Relaxed structures: I4/mcm TlSe(211) on Pm-3m RbAu(110)

2 cells of TlSe(211) on 6 of RbAu(110), with [11-3] along [1-10]; the film is strained by +2.5% and −4.7% in the plane and +1.8% along its normal. The learned potential PET-MAD placed the film on the substrate, for up to three pairs of terminations. DFT then relaxed up to 6 Å on each side of the interface, with the rest of the substrate held and the rest of the film rigid, and the same atoms of each slab alone.

The interface (48 Au, 48 Rb, 56 Se and 56 Tl atoms), relaxed in r2SCAN+rVV10:
208
Lattice="0 11.4453 0 -12.1395 -5.7226 0 0 0 57.6" pbc="T T F"
Rb -8.096 -2.853 6.915
Rb -8.096 2.87 6.915
Rb -4.05 2.87 6.915
Rb -0.003 2.87 6.915
Rb -4.05 8.593 6.915
Rb -0.003 8.593 6.915
Au -10.124 0.012 7.097
Au -6.077 0.012 7.097
Au -2.031 0.012 7.097
Au -10.124 5.735 7.097
Au -6.077 5.735 7.097
Au -2.031 5.735 7.097
Au -10.118 -2.856 9.768
Au -6.072 -2.856 9.768
Rb -8.096 0.003 9.848
Rb -4.05 0.004 9.848
Rb -0.003 0.003 9.848
Au -10.118 2.867 9.768
Au -6.072 2.867 9.768
Au -2.025 2.867 9.768
Rb -8.096 5.726 9.848
Rb -4.05 5.726 9.848
Rb -0.003 5.726 9.848
Au -2.025 8.59 9.768
Rb -8.093 -2.861 12.652
Au -10.116 0 12.652
Au -6.07 0 12.652
Au -2.023 0 12.652
Rb -8.093 2.861 12.652
Rb -4.047 2.861 12.652
Rb 0 2.861 12.652
Au -10.116 5.723 12.652
Au -6.07 5.723 12.652
Au -2.023 5.723 12.652
Rb -4.047 8.584 12.652
Rb 0 8.584 12.652
Au -10.116 -2.861 15.514
Au -6.07 -2.861 15.514
Rb -8.093 0 15.514
Rb -4.047 0 15.514
Rb 0 0 15.514
Au -10.116 2.861 15.514
Au -6.07 2.861 15.514
Au -2.023 2.861 15.514
Rb -8.093 5.723 15.514
Rb -4.047 5.723 15.514
Rb 0 5.723 15.514
Au -2.023 8.584 15.514
Rb -8.093 -2.861 18.375
Au -10.116 0 18.375
Au -6.07 0 18.375
Au -2.023 0 18.375
Rb -8.093 2.861 18.375
Rb -4.047 2.861 18.375
Rb 0 2.861 18.375
Au -10.116 5.723 18.375
Au -6.07 5.723 18.375
Au -2.023 5.723 18.375
Rb -4.047 8.584 18.375
Rb 0 8.584 18.375
Au -10.116 -2.861 21.236
Au -6.07 -2.861 21.236
Rb -8.093 0 21.236
Rb -4.047 0 21.236
Rb 0 0 21.236
Au -10.116 2.861 21.236
Au -6.07 2.861 21.236
Au -2.023 2.861 21.236
Rb -8.093 5.723 21.236
Rb -4.047 5.723 21.236
Rb 0 5.723 21.236
Au -2.023 8.584 21.236
Rb -12.026 2.975 23.938
Rb -4.097 3.084 23.916
Rb -12.107 -3.051 24.044
Rb -8.108 -2.623 23.969
Au -2.076 -0.21 24.018
Rb -8.088 2.578 23.96
Rb -4.121 8.377 24.141
Au -10.33 -0.032 24.276
Au -6.403 5.675 24.313
Au -9.901 5.818 24.336
Au -5.726 0.002 24.382
Au -1.786 5.719 24.45
Au -3.506 0.763 26.024
Au -1.56 7.51 26.538
Au -10.77 1.5 26.609
Au -6.907 7.144 26.618
Au -9.725 -3.882 26.689
Rb -8.731 4.168 26.982
Rb -3.997 5.125 27.097
Rb -7.83 -0.063 27.327
Rb -0.395 -0.185 27.437
Rb -0.099 4.34 27.447
Au -5.019 1.972 27.711
Rb -4.27 9.403 27.892
Tl -0.363 7.95 28.992
Tl -6.72 5.788 29.078
Se -6.562 2.925 29.34
Tl -9.506 -2.603 29.404
Se -10.36 3.905 29.76
Tl -3.406 1.011 30.032
Se -4.181 6.794 29.993
Se -0.168 2.093 30.15
Se -6.286 -0.735 30.29
Se -0.283 5.736 30.458
Se -2.153 9.733 30.573
Tl -9.486 0.835 31.007
Se -8.312 6.867 31.139
Tl -12.064 5.268 31.231
Tl -3.154 4.135 31.277
Tl -5.987 8.215 31.348
Tl -8.568 3.953 32.545
Tl -2.193 7.171 32.535
Tl -11.687 -3.001 32.712
Tl -5.68 -0.16 32.852
Se -9.419 -1.581 33.021
Se -3.392 1.273 33.097
Se -11.328 2.413 33.452
Se -5.339 5.266 33.455
Se -11.389 5.967 33.697
Se -5.287 8.848 33.846
Se -1.278 4.233 34.097
Se -7.401 1.379 34.171
Tl -8.176 7.038 34.421
Tl -2.155 9.903 34.431
Tl -11.13 -0.091 34.452
Tl -5.144 2.806 34.479
Tl -7.584 -1.372 36.032
Tl -1.514 1.489 36.032
Tl -10.702 2.959 35.993
Tl -4.632 5.82 35.993
Se -8.415 4.357 36.257
Se -2.345 7.219 36.257
Se -10.439 -3.111 36.714
Se -4.37 -0.249 36.714
Se -10.398 0.477 36.968
Se -4.328 3.338 36.968
Se -6.347 7.314 37.427
Se -0.277 10.175 37.427
Tl -7.187 1.591 37.642
Tl -1.117 4.452 37.642
Tl -10.131 5.853 37.688
Tl -4.061 8.714 37.688
Tl -9.739 -2.587 39.254
Tl -3.67 0.274 39.254
Tl -6.621 4.527 39.293
Tl -0.552 7.388 39.293
Se -7.453 -1.189 39.518
Se -1.383 1.673 39.518
Se -9.477 2.788 39.975
Se -3.407 5.65 39.975
Se -9.435 6.376 40.229
Se -3.365 9.237 40.229
Se -11.454 -1.094 40.688
Se -5.384 1.768 40.688
Tl -9.168 0.307 40.949
Tl -3.099 3.168 40.949
Tl -6.224 7.49 40.903
Tl -0.154 10.351 40.903
Tl -8.777 3.312 42.515
Tl -2.707 6.173 42.515
Tl -11.729 -3.881 42.554
Tl -5.659 -1.019 42.554
Se -6.49 4.71 42.779
Se -0.42 7.572 42.779
Se -8.514 -2.758 43.236
Se -2.444 0.104 43.236
Se -8.473 0.83 43.49
Se -2.403 3.691 43.49
Se -10.491 4.806 43.949
Se -4.421 7.667 43.949
Tl -11.331 -0.917 44.164
Tl -5.261 1.944 44.164
Tl -8.206 6.206 44.21
Tl -2.136 9.067 44.21
Tl -7.814 -2.234 45.776
Tl -1.744 0.627 45.776
Tl -10.766 2.019 45.815
Tl -4.696 4.88 45.815
Se -11.597 -3.687 46.022
Se -5.528 -0.825 46.022
Se -7.547 3.202 46.536
Se -1.477 6.063 46.536
Se -7.495 6.738 46.732
Se -1.425 9.6 46.732
Se -9.511 -0.724 47.208
Se -3.442 2.138 47.208
Tl -7.233 0.708 47.39
Tl -1.163 3.569 47.39
Tl -10.254 5.004 47.4
Tl -4.185 7.865 47.4
Tl -9.95 -3.503 49.071
Tl -3.881 -0.642 49.071
Tl -6.871 3.639 49.133
Tl -0.801 6.501 49.133
Se -10.706 2.275 49.329
Se -4.636 5.136 49.329
Se -6.521 -2.086 50.049
Se -0.451 0.776 50.049
Se -6.526 1.133 49.95
Se -0.457 3.995 49.95
Tl -6.53 6.861 50.13
Tl -0.461 9.722 50.13
Se -8.552 5.191 50.456
Se -2.482 8.052 50.456
Tl -9.191 -0.368 50.654
Tl -3.121 2.493 50.654

The strained slab of I4/mcm TlSe(211) alone (56 Se and 56 Tl atoms), relaxed in r2SCAN+rVV10:
112
Lattice="0 11.4453 0 -12.1395 -5.7226 0 0 0 34.56" pbc="T T F"
Tl -9.715 -1.936 6.835
Tl -3.656 0.939 6.846
Se -10.347 3.919 6.947
Se -4.275 6.783 6.948
Se -6.32 2.601 7.337
Tl -6.289 5.107 7.312
Se -0.24 5.463 7.334
Tl -0.226 7.97 7.312
Se -6.301 -0.608 7.431
Se -0.227 2.254 7.429
Se -8.2 6.833 8.065
Se -2.132 9.698 8.065
Tl -8.93 1.165 8.317
Tl -2.846 4.032 8.315
Tl -12.039 5.47 8.266
Tl -5.971 8.332 8.268
Tl -11.676 -3.043 9.995
Tl -5.61 -0.181 9.996
Tl -8.689 4.109 9.979
Tl -2.623 6.973 9.984
Se -9.394 -1.608 10.173
Se -3.327 1.253 10.172
Se -11.422 2.377 10.641
Se -5.352 5.239 10.641
Se -11.374 5.908 10.87
Se -5.305 8.77 10.872
Se -7.326 1.35 11.363
Se -1.254 4.21 11.36
Tl -8.143 7.094 11.514
Tl -2.072 9.958 11.513
Tl -11.105 -0.097 11.602
Tl -5.036 2.765 11.602
Tl -7.594 -1.402 13.215
Tl -1.525 1.459 13.215
Tl -10.712 2.929 13.176
Tl -4.643 5.79 13.176
Se -8.426 4.327 13.44
Se -2.356 7.189 13.44
Se -10.45 -3.141 13.897
Se -4.38 -0.279 13.897
Se -10.408 0.447 14.151
Se -4.338 3.308 14.151
Se -6.357 7.284 14.61
Se -0.287 10.145 14.61
Tl -7.197 1.561 14.825
Tl -1.127 4.422 14.825
Tl -10.141 5.823 14.871
Tl -4.072 8.684 14.871
Tl -9.75 -2.617 16.437
Tl -3.68 0.244 16.437
Tl -6.632 4.497 16.476
Tl -0.562 7.358 16.476
Se -7.463 -1.219 16.701
Se -1.393 1.643 16.701
Se -9.487 2.758 17.158
Se -3.417 5.62 17.158
Se -9.445 6.346 17.412
Se -3.376 9.207 17.412
Se -11.464 -1.123 17.871
Se -5.394 1.738 17.871
Tl -9.179 0.277 18.132
Tl -3.109 3.138 18.132
Tl -6.234 7.46 18.086
Tl -0.164 10.321 18.086
Tl -11.739 -3.91 19.737
Tl -5.669 -1.049 19.737
Tl -8.787 3.282 19.698
Tl -2.717 6.143 19.698
Se -6.5 4.681 19.962
Se -0.43 7.542 19.962
Se -8.524 -2.788 20.419
Se -2.455 0.074 20.419
Se -8.483 0.8 20.672
Se -2.413 3.661 20.672
Se -10.501 4.776 21.131
Se -4.432 7.637 21.131
Tl -11.341 -0.947 21.347
Tl -5.272 1.914 21.347
Tl -8.216 6.176 21.393
Tl -2.146 9.037 21.393
Tl -7.825 -2.264 22.959
Tl -1.755 0.597 22.959
Tl -10.776 1.989 22.997
Tl -4.707 4.85 22.997
Se -11.608 -3.716 23.205
Se -5.538 -0.855 23.205
Se -7.557 3.172 23.718
Se -1.487 6.034 23.718
Se -7.505 6.708 23.915
Se -1.435 9.57 23.915
Se -9.522 -0.754 24.39
Se -3.452 2.108 24.39
Tl -7.244 0.678 24.573
Tl -1.174 3.539 24.573
Tl -10.265 4.974 24.583
Tl -4.195 7.835 24.583
Tl -9.961 -3.533 26.254
Tl -3.891 -0.672 26.254
Tl -6.881 3.609 26.316
Tl -0.811 6.471 26.316
Se -10.716 2.245 26.512
Se -4.646 5.106 26.512
Se -6.537 1.103 27.133
Se -0.467 3.965 27.133
Se -6.531 -2.115 27.231
Se -0.462 0.746 27.231
Tl -6.541 6.831 27.313
Tl -0.471 9.692 27.313
Se -8.562 5.161 27.639
Se -2.492 8.022 27.639
Tl -9.201 -0.398 27.837
Tl -3.131 2.464 27.837
